Relaxed point defects in Mg3N2 (Ia-3)

Each is one defect in a periodic cell, named by the atoms that it adds and removes. Nearby atoms may have rearranged, and its site needn't be the most stable one. Unless it was free, the lattice is the bulk crystal's, which may come from another functional.

Li in place of one Mg atom (LiMg47N32, charge -1), loosely relaxed in r2SCAN:
80
Lattice="0 0 -9.9319 0 9.9319 0 9.9319 0 0" pbc="T T T"
N 7.438 2.162 -9.927
N 4.962 4.957 -9.93
N 9.928 4.966 -9.922
N 7.443 7.127 -9.925
N 2.487 7.742 -9.914
N 4.968 9.917 -9.926
Mg 3.563 1.299 -8.972
Mg 6.341 3.639 -8.967
Mg 1.379 6.27 -8.954
Mg 8.552 8.608 -8.968
Mg 6.277 0.961 -8.553
Mg 8.967 1.368 -8.619
Mg 0.964 3.565 -8.619
Mg 5.93 6.339 -8.617
Mg 3.993 8.541 -8.613
Mg 3.647 3.981 -8.549
Mg 8.615 5.921 -8.548
Mg 1.305 8.969 -8.538
N 4.969 2.474 -7.771
N 9.924 7.432 -7.763
N 7.75 9.915 -7.456
N 2.171 4.959 -7.449
N 7.132 4.957 -7.448
N 2.794 9.92 -7.443
N 9.926 2.473 -7.133
N 4.961 7.437 -7.137
Mg 1.323 0.961 -6.255
Mg 4.001 1.377 -6.292
Mg 5.928 3.573 -6.279
Mg 8.615 3.979 -6.345
Mg 3.647 5.927 -6.343
Mg 0.961 6.339 -6.275
Mg 8.957 8.532 -6.282
Mg 6.276 8.955 -6.346
Mg 8.564 1.289 -5.917
Mg 1.39 3.632 -5.927
Mg 6.341 6.269 -5.932
Mg 3.576 8.615 -5.928
N 2.544 2.191 -5.021
N 7.443 2.78 -4.967
N 4.97 4.964 -4.963
N 9.929 4.956 -4.964
N 2.477 7.135 -4.963
N 7.434 7.742 -4.964
N 4.961 9.918 -4.967
N 9.909 9.882 -4.993
Mg 6.318 1.304 -3.996
Mg 3.585 3.644 -4.008
Mg 8.544 6.263 -3.987
Mg 1.372 8.666 -3.991
Mg 3.555 0.978 -3.602
Li 0.916 1.341 -3.626
Mg 9.007 3.527 -3.645
Mg 6.292 3.984 -3.582
Mg 1.311 5.948 -3.58
Mg 3.994 6.344 -3.649
Mg 5.929 8.542 -3.647
Mg 8.622 8.963 -3.594
N 4.958 2.477 -2.791
N 9.924 7.44 -2.785
N 2.793 4.967 -2.481
N 7.753 4.962 -2.479
N 2.193 9.878 -2.459
N 7.128 9.922 -2.483
N 4.971 7.43 -2.166
N 9.905 2.496 -2.119
Mg 8.626 0.97 -1.398
Mg 1.3 3.985 -1.389
Mg 6.277 5.925 -1.38
Mg 3.661 8.949 -1.381
Mg 5.926 1.37 -1.315
Mg 3.986 3.574 -1.317
Mg 8.959 6.34 -1.31
Mg 0.982 8.543 -1.311
Mg 1.378 1.312 -1.067
Mg 8.544 3.645 -0.967
Mg 3.581 6.271 -0.96
Mg 6.351 8.607 -0.969
N 2.479 2.786 -0.007
N 9.929 9.92 -0.002

Li in place of one Mg atom (LiMg47N32, charge +1, atomic moments summing to 1.2 μB), loosely relaxed in r2SCAN:
80
Lattice="0 0 -9.9319 0 9.9319 0 9.9319 0 0" pbc="T T T"
N 4.975 0.026 -9.885
N 7.478 2.195 -9.916
N 2.48 2.821 -9.915
N 0.004 4.99 -9.899
N 4.979 4.988 -9.906
N 7.471 7.161 -9.914
N 2.495 7.779 -9.886
Mg 3.613 1.348 -8.921
Mg 6.345 3.678 -8.927
Mg 1.402 6.314 -8.912
Mg 8.562 8.645 -8.95
Mg 9.013 1.414 -8.624
Mg 0.975 3.614 -8.567
Mg 5.942 6.38 -8.592
Mg 4.011 8.583 -8.58
Mg 6.295 0.987 -8.529
Mg 3.663 4.037 -8.518
Mg 8.623 5.979 -8.526
Mg 1.336 8.995 -8.506
N 4.995 2.52 -7.751
N 0.011 7.482 -7.74
N 2.814 0.036 -7.427
N 7.782 0.024 -7.422
N 2.178 4.999 -7.42
N 7.144 5.019 -7.436
N 9.923 2.513 -7.105
N 4.983 7.488 -7.11
Mg 1.412 1.102 -6.365
Mg 5.918 3.657 -6.258
Mg 8.619 4.08 -6.335
Mg 3.667 5.974 -6.321
Mg 8.922 8.517 -6.288
Mg 6.279 8.999 -6.314
Mg 4.061 1.421 -6.249
Mg 0.988 6.386 -6.249
Mg 8.406 1.454 -6.025
Mg 1.406 3.697 -5.88
Mg 6.347 6.323 -5.901
Mg 3.593 8.658 -5.91
N 2.56 2.231 -4.993
N 7.4 2.891 -4.974
N 0.231 9.828 -5.039
N 4.993 0.028 -4.941
N 0.013 4.987 -4.941
N 4.971 5.019 -4.936
N 2.5 7.16 -4.938
N 7.474 7.788 -4.92
N 9.321 0.688 -4.317
Mg 6.395 1.335 -3.959
Mg 3.607 3.682 -3.977
Mg 8.568 6.26 -3.976
Mg 1.516 8.608 -3.869
Li 1.195 1.348 -3.694
Mg 8.984 3.513 -3.706
Mg 3.656 1.02 -3.569
Mg 6.29 4.029 -3.569
Mg 1.324 5.94 -3.56
Mg 4.009 6.369 -3.619
Mg 5.896 8.583 -3.614
Mg 8.532 8.878 -3.426
N 4.99 2.517 -2.765
N 0.025 7.48 -2.763
N 2.23 0.006 -2.426
N 2.811 5.002 -2.444
N 7.791 4.967 -2.45
N 7.083 9.921 -2.399
N 4.973 7.462 -2.137
Mg 6.29 5.959 -1.356
Mg 8.57 0.902 -1.33
Mg 5.915 1.394 -1.289
Mg 4.031 3.614 -1.298
Mg 1.397 4.14 -1.258
Mg 8.982 6.382 -1.291
Mg 1.002 8.56 -1.265
Mg 3.682 8.98 -1.334
Mg 1.502 1.271 -0.947
Mg 8.473 3.754 -0.879
Mg 3.614 6.319 -0.928
Mg 6.328 8.624 -0.918
N 0.023 0.037 0

Li in place of one Mg atom (LiMg47N32, atomic moments summing to 0.7 μB), loosely relaxed in r2SCAN:
80
Lattice="0 0 -9.9319 0 9.9319 0 9.9319 0 0" pbc="T T T"
N 4.964 4.957 -9.929
N 9.926 4.967 -9.919
N 7.445 7.129 -9.928
N 2.488 7.744 -9.918
N 4.965 9.922 -9.928
Mg 3.561 1.302 -8.975
Mg 6.346 3.656 -8.964
Mg 1.377 6.27 -8.952
Mg 8.551 8.605 -8.968
Mg 6.279 0.947 -8.556
Mg 8.972 1.37 -8.617
Mg 0.966 3.566 -8.618
Mg 3.646 3.986 -8.556
Mg 5.935 6.339 -8.616
Mg 3.997 8.538 -8.613
Mg 8.613 5.927 -8.546
Mg 1.311 8.966 -8.542
N 4.971 2.471 -7.767
N 9.931 7.436 -7.764
N 7.753 9.918 -7.46
N 2.174 4.953 -7.443
N 7.137 4.956 -7.446
N 2.795 9.925 -7.443
N 9.93 2.47 -7.132
N 4.962 7.437 -7.139
Mg 1.311 0.956 -6.279
Mg 4.019 1.344 -6.297
Mg 5.937 3.577 -6.275
Mg 8.613 3.978 -6.342
Mg 3.648 5.929 -6.344
Mg 0.965 6.343 -6.274
Mg 8.957 8.533 -6.289
Mg 6.279 8.949 -6.349
Mg 8.56 1.291 -5.919
Mg 1.367 3.641 -5.929
Mg 6.341 6.269 -5.933
Mg 3.578 8.604 -5.93
N 2.535 2.188 -5.014
N 7.442 2.775 -4.963
N 4.964 4.96 -4.968
N 9.93 4.957 -4.958
N 2.476 7.137 -4.962
N 7.438 7.746 -4.966
N 4.959 9.916 -4.966
N 9.914 9.883 -4.993
Mg 6.321 1.303 -3.994
Mg 3.59 3.657 -3.991
Mg 8.544 6.266 -3.989
Mg 1.371 8.657 -3.992
Mg 8.985 3.538 -3.65
Mg 3.584 0.973 -3.587
Li 0.894 1.306 -3.617
Mg 6.284 3.985 -3.584
Mg 1.31 5.952 -3.578
Mg 3.991 6.343 -3.65
Mg 5.93 8.541 -3.648
Mg 8.616 8.957 -3.593
N 4.953 2.475 -2.791
N 9.921 7.444 -2.784
N 2.785 4.965 -2.48
N 7.749 4.962 -2.481
N 2.191 9.886 -2.463
N 7.13 9.923 -2.482
N 4.968 7.433 -2.17
N 9.908 2.498 -2.124
Mg 8.624 0.951 -1.397
Mg 1.305 4.002 -1.372
Mg 6.274 5.929 -1.38
Mg 3.665 8.946 -1.382
Mg 5.924 1.37 -1.321
Mg 3.987 3.578 -1.315
Mg 8.955 6.342 -1.311
Mg 0.978 8.533 -1.309
Mg 1.388 1.317 -1.053
Mg 8.536 3.673 -0.964
Mg 3.583 6.268 -0.965
Mg 6.35 8.604 -0.972
N 7.444 2.169 -0.001
N 2.479 2.786 -0.007
N 0.003 9.923 -0.007
